Relaxed structures from a DFT study of these cases:
- MoO2Cl2 adsorbed on a full inhibitor layer of ethanethiol (bound by EtSH → C2H5S* + ½ H2; 5.0 per nm²) on bare TiN(100)
- the reaction MoO2Cl2 → MoO2Cl* + Cl* at a full inhibitor layer of ethanethiol (bound by EtSH → C2H5S* + ½ H2; 5.0 per nm²) on bare TiN(100)
- the reaction [C2H5S]* + MoO2Cl2 → Cl* + [C2H5S]MoO2Cl at a full inhibitor layer of ethanethiol (bound by EtSH → C2H5S* + ½ H2; 5.0 per nm²) on bare TiN(100)
- MoO2Cl2 adsorbed on a full inhibitor layer of ethanethiol (bound by EtSH → C2H5S* + ½ H2; 5.0 per nm²), less one molecule per cell, on bare TiN(100)
- the reaction MoO2Cl2 → MoO2Cl* + Cl* at a full inhibitor layer of ethanethiol (bound by EtSH → C2H5S* + ½ H2; 5.0 per nm²), less one molecule per cell, on bare TiN(100)

They can include metastable forms and reference structures, such as a clean host or a free molecule. Learned potentials proposed many of the starting structures, and made any amorphous part.

A slab (C16Cl2H40MoN80O2S8Ti80), relaxed in r2SCAN+rVV10 with the first 80 atoms held:
229
Lattice="13.3585 0 0 0 13.3585 0 0 0 25" pbc="T T F"
N 0 0 6
N 6.679 0 6
Ti 4.676 0.668 6
Ti 11.355 0.668 6
N 2.672 1.336 6
N 9.351 1.336 6
Ti 0.668 2.004 6
Ti 7.347 2.004 6
N 5.343 2.672 6
N 12.023 2.672 6
Ti 3.34 3.34 6
Ti 10.019 3.34 6
N 1.336 4.008 6
N 8.015 4.008 6
Ti 6.011 4.676 6
Ti 12.691 4.676 6
N 4.008 5.343 6
N 10.687 5.343 6
Ti 2.004 6.011 6
Ti 8.683 6.011 6
N 0 6.679 6
N 6.679 6.679 6
Ti 4.676 7.347 6
Ti 11.355 7.347 6
N 2.672 8.015 6
N 9.351 8.015 6
Ti 0.668 8.683 6
Ti 7.347 8.683 6
N 5.343 9.351 6
N 12.023 9.351 6
Ti 3.34 10.019 6
Ti 10.019 10.019 6
N 1.336 10.687 6
N 8.015 10.687 6
Ti 6.011 11.355 6
Ti 12.691 11.355 6
N 4.008 12.023 6
N 10.687 12.023 6
Ti 2.004 12.691 6
Ti 8.683 12.691 6
Ti 0 0 8.112
Ti 6.679 0 8.112
N 4.676 0.668 8.112
N 11.355 0.668 8.112
Ti 2.672 1.336 8.112
Ti 9.351 1.336 8.112
N 0.668 2.004 8.112
N 7.347 2.004 8.112
Ti 5.343 2.672 8.112
Ti 12.023 2.672 8.112
N 3.34 3.34 8.112
N 10.019 3.34 8.112
Ti 1.336 4.008 8.112
Ti 8.015 4.008 8.112
N 6.011 4.676 8.112
N 12.691 4.676 8.112
Ti 4.008 5.343 8.112
Ti 10.687 5.343 8.112
N 2.004 6.011 8.112
N 8.683 6.011 8.112
Ti 0 6.679 8.112
Ti 6.679 6.679 8.112
N 4.676 7.347 8.112
N 11.355 7.347 8.112
Ti 2.672 8.015 8.112
Ti 9.351 8.015 8.112
N 0.668 8.683 8.112
N 7.347 8.683 8.112
Ti 5.343 9.351 8.112
Ti 12.023 9.351 8.112
N 3.34 10.019 8.112
N 10.019 10.019 8.112
Ti 1.336 10.687 8.112
Ti 8.015 10.687 8.112
N 6.011 11.355 8.112
N 12.691 11.355 8.112
Ti 4.008 12.023 8.112
Ti 10.687 12.023 8.112
N 2.004 12.691 8.112
N 8.683 12.691 8.112
N 6.681 0.004 10.243
N 13.357 0.009 10.236
Ti 11.325 0.64 10.231
Ti 4.683 0.683 10.222
Ti 0.691 2.045 10.224
Ti 7.339 1.991 10.244
Ti 3.347 3.322 10.23
Ti 10.028 3.355 10.24
N 8.019 4.001 10.248
Ti 6.02 4.69 10.225
Ti 12.7 4.683 10.231
Ti 2.003 5.992 10.246
Ti 8.68 6.009 10.226
N 9.351 8.016 10.25
Ti 0.681 8.671 10.224
Ti 7.326 8.668 10.23
Ti 3.355 10.007 10.236
Ti 10.022 10.045 10.216
N 1.332 10.685 10.236
N 8.007 10.677 10.229
Ti 12.653 11.349 10.21
Ti 6.005 11.372 10.241
Ti 2.032 12.696 10.188
Ti 8.696 12.676 10.232
N 2.675 1.336 10.268
N 9.346 1.335 10.264
N 5.351 2.68 10.251
N 12.025 2.664 10.252
N 1.344 4.009 10.254
N 4.011 5.342 10.261
N 10.691 5.343 10.255
N 0.006 6.68 10.258
N 6.675 6.684 10.251
Ti 11.355 7.328 10.25
Ti 4.665 7.36 10.256
N 2.673 8.01 10.266
N 12.021 9.342 10.253
N 5.344 9.357 10.277
N 4.01 12.027 10.289
N 10.685 12.02 10.278
Ti 13.35 0.006 12.207
Ti 1.341 10.68 12.218
N 1.952 12.666 12.185
N 8.673 12.657 12.24
N 4.699 0.701 12.269
N 11.389 0.657 12.344
Ti 9.382 1.3 12.333
N 0.669 1.993 12.348
N 7.351 2.019 12.342
Ti 12.024 2.693 12.251
N 3.347 3.323 12.307
Ti 8.023 4.007 12.254
N 6.039 4.705 12.276
N 12.709 4.671 12.289
Ti 4.016 5.341 12.268
N 2.015 5.978 12.323
N 8.693 6.009 12.306
Ti 0.008 6.684 12.28
Ti 9.356 7.978 12.26
N 0.643 8.707 12.322
N 7.347 8.677 12.285
Ti 5.325 9.387 12.347
N 10 10.004 12.251
Ti 8.036 10.659 12.347
N 6.005 11.373 12.28
N 12.723 11.394 12.262
Ti 6.631 0.029 12.378
Ti 2.692 1.308 12.383
N 10.016 3.309 12.361
N 11.356 7.348 12.388
N 4.656 7.352 12.384
Ti 12.002 9.37 12.36
N 3.33 10.046 12.352
Ti 3.971 12.05 12.437
Ti 5.334 2.697 12.482
Ti 1.339 3.978 12.531
Ti 10.696 5.32 12.474
Ti 6.675 6.7 12.506
Ti 2.65 8.018 12.501
Ti 10.705 11.977 12.664
O 8.206 10.63 14.29
H 8.534 8.506 14.45
O 6.575 13.336 14.356
S 2.811 13.177 14.508
S 11.456 10.351 14.605
S 9.561 13.283 14.648
H 7.394 4.12 14.669
H 0.515 10.514 14.736
S 5.197 3.142 14.788
S 10.796 4.958 14.823
S 6.825 6.865 14.839
H 9.216 6.864 14.83
S 2.076 7.968 14.79
H 0.578 1.659 14.923
S 1.372 3.926 14.881
H 12.877 6.16 14.936
H 7.46 2.367 15.047
H 3.442 5.996 15.049
C 8.47 7.619 15.098
Cl 5.393 10.524 15.115
Mo 7.407 11.978 15.144
H 11.492 7.245 15.188
H 12.633 2.824 15.301
C 6.951 3.307 15.273
C 13.043 10.916 15.33
H 13.089 12.006 15.269
C 11.912 6.27 15.448
C 0.319 2.555 15.493
H 11.626 0.538 15.642
C 3.338 6.932 15.613
H 4.289 7.463 15.563
H 4.791 0.206 15.812
C 3.726 0.291 16.018
C 10.636 0.339 16.063
H 3.518 1.346 16.199
H 10.083 2.424 16.22
C 8.665 8.079 16.532
H 9.643 8.557 16.634
C 7.086 3.681 16.738
H 10.697 12.796 16.675
C 10.115 1.529 16.844
H 7.899 8.802 16.815
H 13.166 9.349 16.804
C 13.19 10.439 16.762
C 12.131 6.151 16.943
C 0.546 2.319 16.976
H 8.137 3.853 16.982
H 6.531 4.595 16.951
C 2.95 6.623 17.046
H 3.479 11.72 16.967
H 2.012 6.068 17.082
H 9.114 1.33 17.228
H 1.599 2.12 17.18
H 12.555 5.178 17.195
H 8.613 7.231 17.217
H 0.791 10.771 17.165
C 3.297 12.774 17.182
H 13.324 1.455 17.312
H 12.831 6.921 17.278
H 6.705 2.879 17.374
H 12.388 10.828 17.391
Cl 7.625 12.094 17.433
H 2.236 12.907 17.403
H 3.726 6.012 17.512
H 11.194 6.271 17.49
H 0.246 3.184 17.568
H 2.839 7.541 17.626
H 10.77 1.734 17.695
H 3.87 13.041 18.074

A slab (C16H40N80S8Ti80), relaxed in r2SCAN+rVV10 with the first 80 atoms held:
224
Lattice="13.3585 0 0 0 13.3585 0 0 0 25" pbc="T T F"
N 0 0 6
N 6.679 0 6
Ti 4.676 0.668 6
Ti 11.355 0.668 6
N 2.672 1.336 6
N 9.351 1.336 6
Ti 0.668 2.004 6
Ti 7.347 2.004 6
N 5.343 2.672 6
N 12.023 2.672 6
Ti 3.34 3.34 6
Ti 10.019 3.34 6
N 1.336 4.008 6
N 8.015 4.008 6
Ti 6.011 4.676 6
Ti 12.691 4.676 6
N 4.008 5.343 6
N 10.687 5.343 6
Ti 2.004 6.011 6
Ti 8.683 6.011 6
N 0 6.679 6
N 6.679 6.679 6
Ti 4.676 7.347 6
Ti 11.355 7.347 6
N 2.672 8.015 6
N 9.351 8.015 6
Ti 0.668 8.683 6
Ti 7.347 8.683 6
N 5.343 9.351 6
N 12.023 9.351 6
Ti 3.34 10.019 6
Ti 10.019 10.019 6
N 1.336 10.687 6
N 8.015 10.687 6
Ti 6.011 11.355 6
Ti 12.691 11.355 6
N 4.008 12.023 6
N 10.687 12.023 6
Ti 2.004 12.691 6
Ti 8.683 12.691 6
Ti 0 0 8.112
Ti 6.679 0 8.112
N 4.676 0.668 8.112
N 11.355 0.668 8.112
Ti 2.672 1.336 8.112
Ti 9.351 1.336 8.112
N 0.668 2.004 8.112
N 7.347 2.004 8.112
Ti 5.343 2.672 8.112
Ti 12.023 2.672 8.112
N 3.34 3.34 8.112
N 10.019 3.34 8.112
Ti 1.336 4.008 8.112
Ti 8.015 4.008 8.112
N 6.011 4.676 8.112
N 12.691 4.676 8.112
Ti 4.008 5.343 8.112
Ti 10.687 5.343 8.112
N 2.004 6.011 8.112
N 8.683 6.011 8.112
Ti 0 6.679 8.112
Ti 6.679 6.679 8.112
N 4.676 7.347 8.112
N 11.355 7.347 8.112
Ti 2.672 8.015 8.112
Ti 9.351 8.015 8.112
N 0.668 8.683 8.112
N 7.347 8.683 8.112
Ti 5.343 9.351 8.112
Ti 12.023 9.351 8.112
N 3.34 10.019 8.112
N 10.019 10.019 8.112
Ti 1.336 10.687 8.112
Ti 8.015 10.687 8.112
N 6.011 11.355 8.112
N 12.691 11.355 8.112
Ti 4.008 12.023 8.112
Ti 10.687 12.023 8.112
N 2.004 12.691 8.112
N 8.683 12.691 8.112
N 0.01 0.009 10.239
Ti 11.331 0.643 10.223
Ti 4.675 0.688 10.218
Ti 0.684 2.049 10.221
Ti 7.343 2.007 10.238
N 12.024 2.668 10.249
Ti 3.358 3.336 10.234
Ti 10.025 3.346 10.244
Ti 6.02 4.684 10.236
Ti 12.695 4.687 10.226
Ti 2.001 5.997 10.242
Ti 8.684 6.004 10.232
Ti 4.661 7.348 10.241
Ti 11.345 7.337 10.246
N 9.35 8.02 10.247
Ti 7.334 8.642 10.212
Ti 0.673 8.682 10.238
N 5.34 9.348 10.243
Ti 3.336 10.001 10.223
Ti 10.038 10.042 10.223
N 1.328 10.691 10.244
N 7.998 10.682 10.237
Ti 5.958 11.369 10.23
Ti 12.65 11.356 10.211
Ti 2.05 12.677 10.217
Ti 8.722 12.691 10.205
N 6.682 13.357 10.242
N 2.673 1.338 10.25
N 9.35 1.337 10.263
N 5.354 2.678 10.254
N 1.345 4.013 10.257
N 8.019 4.003 10.253
N 4.01 5.343 10.257
N 10.689 5.343 10.257
N -0.001 6.685 10.253
N 6.675 6.674 10.261
N 2.665 8.009 10.259
N 12.023 9.347 10.258
N 4.006 12.024 10.251
N 10.687 12.021 10.275
Ti 0.001 0.008 12.207
Ti 6.654 0.01 12.232
Ti 12.023 2.696 12.246
Ti 5.321 9.352 12.247
Ti 1.345 10.688 12.235
Ti 7.987 10.689 12.206
N 8.645 12.646 12.236
N 4.693 0.682 12.289
N 11.406 0.665 12.314
Ti 2.695 1.332 12.259
N 0.673 1.998 12.333
N 7.358 1.986 12.341
N 3.364 3.333 12.308
Ti 8.023 3.993 12.266
N 6.026 4.689 12.327
N 12.703 4.675 12.291
Ti 4.013 5.344 12.265
N 2.004 5.996 12.333
N 8.691 6.009 12.307
Ti 13.354 6.689 12.268
N 4.671 7.349 12.344
Ti 9.35 8.002 12.256
N 7.339 8.703 12.298
N 3.33 10.017 12.308
N 9.963 10.028 12.312
N 12.718 11.404 12.256
N 1.983 12.695 12.325
Ti 9.389 1.28 12.361
N 10.017 3.309 12.372
N 11.348 7.359 12.369
N 0.648 8.706 12.357
Ti 11.995 9.378 12.363
N 6.002 11.359 12.377
Ti 5.353 2.676 12.515
Ti 1.332 3.982 12.508
Ti 10.688 5.33 12.476
Ti 6.69 6.703 12.491
Ti 2.646 8.018 12.512
Ti 3.992 12.024 12.472
Ti 10.683 11.983 12.679
H 9.299 7.31 14.492
H 7.362 4.176 14.612
S 11.545 10.357 14.635
S 9.602 13.288 14.562
H 3.178 5.64 14.702
H 13.026 6.106 14.703
H 8.382 8.866 14.668
H 0.608 10.357 14.687
H 0.424 1.644 14.774
S 10.839 5.11 14.843
H 5.881 10.283 14.832
S 3.627 12.323 14.799
S 5.409 2.775 14.87
S 1.413 3.829 14.864
S 6.948 6.941 14.856
S 2.487 7.938 14.86
H 7.797 2.467 14.966
H 4.552 6.74 15.023
H 5.978 12.818 15.007
H 11.777 7.324 15.091
C 8.515 7.849 15.059
H 13.305 11.964 15.06
H 11.768 0.708 15.234
C 7.129 3.29 15.231
C 12.133 6.315 15.315
C 3.525 6.498 15.296
C 13.191 10.892 15.252
C 0.367 2.47 15.491
H 12.693 2.834 15.521
C 5.271 12.221 15.596
C 10.858 0.44 15.777
C 5.763 10.798 15.79
H 10.203 2.487 16.04
H 6.737 10.797 16.29
H 5.061 10.211 16.383
H 11.076 12.909 16.374
C 8.961 7.901 16.51
C 10.375 1.591 16.64
H 9.888 8.473 16.591
H 5.176 12.732 16.557
C 7.3 3.691 16.685
C 0.017 10.584 16.725
H 1.866 1.662 16.815
C 3.439 6.144 16.766
C 12.526 6.184 16.774
C 0.834 2.012 16.861
H 8.333 4.001 16.862
H 6.646 4.527 16.931
H 9.13 6.892 16.888
H 13.287 9.512 16.907
H 12.901 5.181 16.983
H 4.04 5.251 16.956
H 13.321 6.898 17.005
H 1.012 10.904 17.042
H 9.443 1.333 17.145
H 2.41 5.929 17.056
H 8.198 8.381 17.125
H 0.206 1.19 17.218
H 7.064 2.853 17.344
H 12.628 11.098 17.331
H 11.119 1.838 17.401
H 11.674 6.382 17.427
H 3.82 6.962 17.381
H 0.779 2.825 17.587

A slab (C16H40N80S8Ti80), relaxed in r2SCAN+rVV10 with the first 80 atoms held:
224
Lattice="13.3585 0 0 0 13.3585 0 0 0 25" pbc="T T F"
N 0 0 6
N 6.679 0 6
Ti 4.676 0.668 6
Ti 11.355 0.668 6
N 2.672 1.336 6
N 9.351 1.336 6
Ti 0.668 2.004 6
Ti 7.347 2.004 6
N 5.343 2.672 6
N 12.023 2.672 6
Ti 3.34 3.34 6
Ti 10.019 3.34 6
N 1.336 4.008 6
N 8.015 4.008 6
Ti 6.011 4.676 6
Ti 12.691 4.676 6
N 4.008 5.343 6
N 10.687 5.343 6
Ti 2.004 6.011 6
Ti 8.683 6.011 6
N 0 6.679 6
N 6.679 6.679 6
Ti 4.676 7.347 6
Ti 11.355 7.347 6
N 2.672 8.015 6
N 9.351 8.015 6
Ti 0.668 8.683 6
Ti 7.347 8.683 6
N 5.343 9.351 6
N 12.023 9.351 6
Ti 3.34 10.019 6
Ti 10.019 10.019 6
N 1.336 10.687 6
N 8.015 10.687 6
Ti 6.011 11.355 6
Ti 12.691 11.355 6
N 4.008 12.023 6
N 10.687 12.023 6
Ti 2.004 12.691 6
Ti 8.683 12.691 6
Ti 0 0 8.112
Ti 6.679 0 8.112
N 4.676 0.668 8.112
N 11.355 0.668 8.112
Ti 2.672 1.336 8.112
Ti 9.351 1.336 8.112
N 0.668 2.004 8.112
N 7.347 2.004 8.112
Ti 5.343 2.672 8.112
Ti 12.023 2.672 8.112
N 3.34 3.34 8.112
N 10.019 3.34 8.112
Ti 1.336 4.008 8.112
Ti 8.015 4.008 8.112
N 6.011 4.676 8.112
N 12.691 4.676 8.112
Ti 4.008 5.343 8.112
Ti 10.687 5.343 8.112
N 2.004 6.011 8.112
N 8.683 6.011 8.112
Ti 0 6.679 8.112
Ti 6.679 6.679 8.112
N 4.676 7.347 8.112
N 11.355 7.347 8.112
Ti 2.672 8.015 8.112
Ti 9.351 8.015 8.112
N 0.668 8.683 8.112
N 7.347 8.683 8.112
Ti 5.343 9.351 8.112
Ti 12.023 9.351 8.112
N 3.34 10.019 8.112
N 10.019 10.019 8.112
Ti 1.336 10.687 8.112
Ti 8.015 10.687 8.112
N 6.011 11.355 8.112
N 12.691 11.355 8.112
Ti 4.008 12.023 8.112
Ti 10.687 12.023 8.112
N 2.004 12.691 8.112
N 8.683 12.691 8.112
N 0.012 0.006 10.234
Ti 11.332 0.644 10.215
Ti 4.673 0.683 10.228
N 2.672 1.339 10.242
Ti 0.682 2.047 10.209
Ti 7.339 2.006 10.235
N 12.023 2.671 10.245
Ti 3.354 3.336 10.235
Ti 10.025 3.344 10.242
Ti 6.017 4.682 10.237
Ti 12.694 4.693 10.224
Ti 1.998 5.999 10.233
Ti 8.684 6.004 10.232
Ti 4.661 7.347 10.246
Ti 11.346 7.34 10.248
N 9.35 8.02 10.246
Ti 7.335 8.643 10.213
Ti 0.671 8.688 10.238
N 5.342 9.346 10.245
Ti 3.342 10.005 10.22
Ti 10.041 10.042 10.221
N 1.33 10.691 10.246
N 8.001 10.684 10.239
Ti 5.96 11.367 10.226
Ti 12.65 11.355 10.215
Ti 2.054 12.679 10.216
Ti 8.72 12.694 10.219
N 6.684 13.356 10.246
N 9.35 1.338 10.258
N 5.35 2.675 10.26
N 1.342 4.013 10.254
N 8.019 4.003 10.252
N 4.008 5.343 10.253
N 10.688 5.343 10.257
N 6.674 6.673 10.261
N 13.357 6.689 10.259
N 2.664 8.01 10.258
N 12.023 9.35 10.257
N 4.007 12.023 10.255
N 10.686 12.023 10.276
Ti 0.005 0.005 12.198
Ti 6.652 0.007 12.242
Ti 2.681 1.336 12.247
Ti 12.032 2.695 12.244
Ti 1.354 10.693 12.239
Ti 8.001 10.689 12.206
N 4.678 0.67 12.325
N 11.416 0.67 12.269
N 0.669 1.988 12.296
N 7.361 1.986 12.336
N 3.346 3.336 12.33
Ti 8.023 3.998 12.266
N 6.022 4.686 12.325
N 12.705 4.683 12.3
Ti 4.009 5.341 12.261
N 2.003 5.985 12.303
N 8.687 6.011 12.31
Ti 13.354 6.697 12.276
Ti 9.349 7.995 12.254
N 7.343 8.702 12.3
Ti 5.326 9.345 12.255
N 3.331 10.007 12.296
N 9.964 10.03 12.292
N 12.72 11.409 12.275
N 8.655 12.648 12.29
N 1.996 12.705 12.346
Ti 9.376 1.29 12.361
N 10.017 3.312 12.361
N 4.661 7.347 12.361
N 11.348 7.36 12.375
N 0.642 8.717 12.351
Ti 11.999 9.391 12.367
N 6.013 11.352 12.351
Ti 5.359 2.679 12.51
Ti 1.327 3.996 12.484
Ti 10.691 5.323 12.484
Ti 6.681 6.7 12.485
Ti 2.636 8.015 12.476
Ti 4.004 12.018 12.492
Ti 10.686 12.02 12.684
H 9.249 7.266 14.525
S 9.83 0.183 14.601
H 2.9 2 14.591
H 7.376 4.244 14.593
H 4.522 9.537 14.58
S 11.415 10.323 14.612
H 8.369 8.838 14.695
H 1.253 1.308 14.766
H 11.636 1.79 14.75
S 1.209 3.711 14.845
S 10.795 5.042 14.838
H 3.275 5.703 14.76
H 12.982 6.043 14.789
S 2.212 7.858 14.812
H 7.881 2.541 14.906
S 5.486 2.767 14.869
S 6.886 6.949 14.855
H 5.943 10.576 14.946
H 0.03 11.683 14.885
S 3.892 11.838 14.854
C 1.948 2.068 15.146
H 11.728 7.25 15.141
C 8.472 7.817 15.086
C 7.193 3.338 15.2
H 4.412 6.995 15.236
C 4.904 10.358 15.212
H 0.328 9.997 15.321
C 11.257 1 15.409
C 12.07 6.238 15.374
C 3.408 6.6 15.386
C 12.977 10.823 15.428
H 12.047 0.253 15.523
C 8.895 7.857 16.544
C 2.241 1.829 16.616
H 10.088 2.345 16.623
H 9.835 8.407 16.641
H 2.68 0.837 16.748
C 10.877 1.603 16.748
C 7.39 3.716 16.656
C 4.796 9.922 16.661
H 8.407 4.09 16.8
C 12.399 6.095 16.847
C 3.191 6.213 16.836
H 5.389 9.016 16.815
H 6.695 4.505 16.944
H 9.034 6.845 16.923
H 3.758 9.702 16.913
C 12.773 11.153 16.896
H 2.949 2.57 16.988
H 2.2 5.782 16.98
H 12.026 11.938 17.029
H 12.776 5.094 17.061
H 3.934 5.466 17.126
H 13.17 6.82 17.122
H 1.324 1.894 17.205
H 11.743 2.108 17.183
H 8.137 8.356 17.15
H 7.233 2.852 17.303
H 5.163 10.702 17.329
H 0.357 11.49 17.336
H 10.529 0.837 17.441
H 12.434 10.274 17.444
H 11.516 6.275 17.462
H 3.298 7.08 17.49

A slab (C16Cl2H40MoN80O2S8Ti80, net moment 1.6 μB), relaxed in r2SCAN+rVV10 with the first 80 atoms held:
229
Lattice="13.3585 0 0 0 13.3585 0 0 0 25" pbc="T T F"
N 0 0 6
N 6.679 0 6
Ti 4.676 0.668 6
Ti 11.355 0.668 6
N 2.672 1.336 6
N 9.351 1.336 6
Ti 0.668 2.004 6
Ti 7.347 2.004 6
N 5.343 2.672 6
N 12.023 2.672 6
Ti 3.34 3.34 6
Ti 10.019 3.34 6
N 1.336 4.008 6
N 8.015 4.008 6
Ti 6.011 4.676 6
Ti 12.691 4.676 6
N 4.008 5.343 6
N 10.687 5.343 6
Ti 2.004 6.011 6
Ti 8.683 6.011 6
N 0 6.679 6
N 6.679 6.679 6
Ti 4.676 7.347 6
Ti 11.355 7.347 6
N 2.672 8.015 6
N 9.351 8.015 6
Ti 0.668 8.683 6
Ti 7.347 8.683 6
N 5.343 9.351 6
N 12.023 9.351 6
Ti 3.34 10.019 6
Ti 10.019 10.019 6
N 1.336 10.687 6
N 8.015 10.687 6
Ti 6.011 11.355 6
Ti 12.691 11.355 6
N 4.008 12.023 6
N 10.687 12.023 6
Ti 2.004 12.691 6
Ti 8.683 12.691 6
Ti 0 0 8.112
Ti 6.679 0 8.112
N 4.676 0.668 8.112
N 11.355 0.668 8.112
Ti 2.672 1.336 8.112
Ti 9.351 1.336 8.112
N 0.668 2.004 8.112
N 7.347 2.004 8.112
Ti 5.343 2.672 8.112
Ti 12.023 2.672 8.112
N 3.34 3.34 8.112
N 10.019 3.34 8.112
Ti 1.336 4.008 8.112
Ti 8.015 4.008 8.112
N 6.011 4.676 8.112
N 12.691 4.676 8.112
Ti 4.008 5.343 8.112
Ti 10.687 5.343 8.112
N 2.004 6.011 8.112
N 8.683 6.011 8.112
Ti 0 6.679 8.112
Ti 6.679 6.679 8.112
N 4.676 7.347 8.112
N 11.355 7.347 8.112
Ti 2.672 8.015 8.112
Ti 9.351 8.015 8.112
N 0.668 8.683 8.112
N 7.347 8.683 8.112
Ti 5.343 9.351 8.112
Ti 12.023 9.351 8.112
N 3.34 10.019 8.112
N 10.019 10.019 8.112
Ti 1.336 10.687 8.112
Ti 8.015 10.687 8.112
N 6.011 11.355 8.112
N 12.691 11.355 8.112
Ti 4.008 12.023 8.112
Ti 10.687 12.023 8.112
N 2.004 12.691 8.112
N 8.683 12.691 8.112
N 13.357 0.009 10.235
Ti 11.326 0.64 10.229
Ti 4.685 0.685 10.221
Ti 0.691 2.045 10.223
Ti 7.338 1.989 10.239
Ti 3.347 3.322 10.23
Ti 10.028 3.356 10.241
N 8.019 4 10.249
Ti 6.021 4.691 10.223
Ti 12.699 4.683 10.229
Ti 2.003 5.993 10.245
Ti 8.681 6.009 10.224
Ti 11.355 7.329 10.25
N 9.352 8.016 10.249
Ti 0.681 8.672 10.224
Ti 7.33 8.668 10.227
Ti 3.351 10.007 10.236
Ti 10.021 10.046 10.214
N 1.331 10.685 10.235
N 8.006 10.679 10.237
Ti 12.653 11.349 10.21
Ti 6.007 11.376 10.233
Ti 2.031 12.696 10.188
Ti 8.693 12.675 10.232
N 6.682 0.003 10.251
N 2.677 1.336 10.27
N 9.347 1.334 10.265
N 5.351 2.681 10.251
N 12.025 2.665 10.252
N 1.345 4.009 10.255
N 4.01 5.341 10.259
N 10.691 5.343 10.254
N 0.005 6.68 10.256
N 6.675 6.684 10.251
Ti 4.662 7.357 10.252
N 2.672 8.01 10.265
N 12.019 9.343 10.256
N 5.343 9.357 10.272
N 4.011 12.027 10.288
N 10.684 12.021 10.277
Ti 13.35 0.007 12.207
Ti 12.026 2.694 12.249
N 9.997 10.008 12.249
Ti 1.341 10.679 12.219
N 1.953 12.665 12.185
N 8.672 12.659 12.236
N 4.702 0.7 12.265
N 11.393 0.659 12.338
Ti 9.387 1.302 12.335
N 7.351 2.02 12.329
N 3.35 3.323 12.309
Ti 8.025 4.011 12.254
N 6.039 4.707 12.276
N 12.71 4.671 12.288
Ti 4.015 5.344 12.265
N 2.015 5.981 12.324
N 8.691 6.01 12.306
Ti 0.005 6.682 12.277
Ti 9.355 7.98 12.257
N 0.643 8.707 12.327
N 7.345 8.678 12.276
Ti 5.322 9.376 12.32
N 5.996 11.366 12.278
N 12.722 11.395 12.263
Ti 6.636 0.025 12.445
Ti 2.688 1.309 12.386
N 0.671 1.994 12.351
N 10.016 3.309 12.363
N 11.354 7.349 12.385
N 4.657 7.351 12.379
Ti 12.005 9.368 12.361
N 3.332 10.046 12.352
Ti 8.031 10.663 12.394
Ti 3.971 12.051 12.431
Ti 5.337 2.697 12.482
Ti 1.341 3.981 12.529
Ti 10.695 5.321 12.472
Ti 6.674 6.698 12.504
Ti 2.648 8.018 12.504
Ti 10.706 11.974 12.667
O 8.176 10.643 14.284
O 6.614 13.32 14.341
H 8.532 8.535 14.458
S 2.807 13.187 14.504
H 7.422 4.137 14.629
S 11.456 10.346 14.607
S 9.6 13.297 14.645
H 0.516 10.484 14.736
S 5.242 3.122 14.793
S 10.805 4.974 14.822
S 6.838 6.879 14.836
H 9.229 6.886 14.782
S 2.111 7.98 14.8
H 0.578 1.682 14.938
S 1.388 3.944 14.881
H 12.892 6.171 14.902
H 7.521 2.383 15.011
H 3.463 5.996 15.029
C 8.484 7.631 15.083
C 7.003 3.316 15.243
H 11.513 7.258 15.183
H 12.649 2.86 15.328
Cl 5.41 10.585 15.25
C 13.049 10.902 15.325
Mo 7.431 11.977 15.253
H 13.107 11.991 15.252
C 11.935 6.28 15.431
C 0.334 2.582 15.51
H 4.332 7.454 15.538
H 11.686 0.584 15.577
C 3.377 6.931 15.599
H 4.779 0.197 15.824
C 3.714 0.308 16.015
C 10.709 0.377 16.023
H 3.526 1.37 16.176
H 10.141 2.458 16.18
C 8.704 8.049 16.526
H 9.679 8.535 16.624
H 10.797 12.839 16.641
C 7.164 3.7 16.703
C 10.193 1.567 16.809
H 7.935 8.755 16.844
H 13.157 9.35 16.816
C 13.194 10.438 16.762
H 8.218 3.881 16.925
H 6.607 4.612 16.922
C 12.182 6.152 16.921
C 0.577 2.349 16.99
C 3.008 6.618 17.036
H 3.431 11.76 16.996
H 2.064 6.073 17.084
H 9.202 1.362 17.213
H 1.629 2.137 17.183
H 12.619 5.181 17.157
H 8.674 7.181 17.186
H 0.799 10.764 17.158
C 3.251 12.819 17.187
H 13.347 1.494 17.337
H 12.881 6.926 17.25
H 6.8 2.9 17.351
H 12.397 10.843 17.389
H 2.185 12.962 17.378
H 3.785 5.994 17.484
H 11.253 6.26 17.483
Cl 7.736 12.135 17.523
H 10.863 1.783 17.645
H 0.295 3.219 17.583
H 2.918 7.534 17.622
H 3.801 13.101 18.088
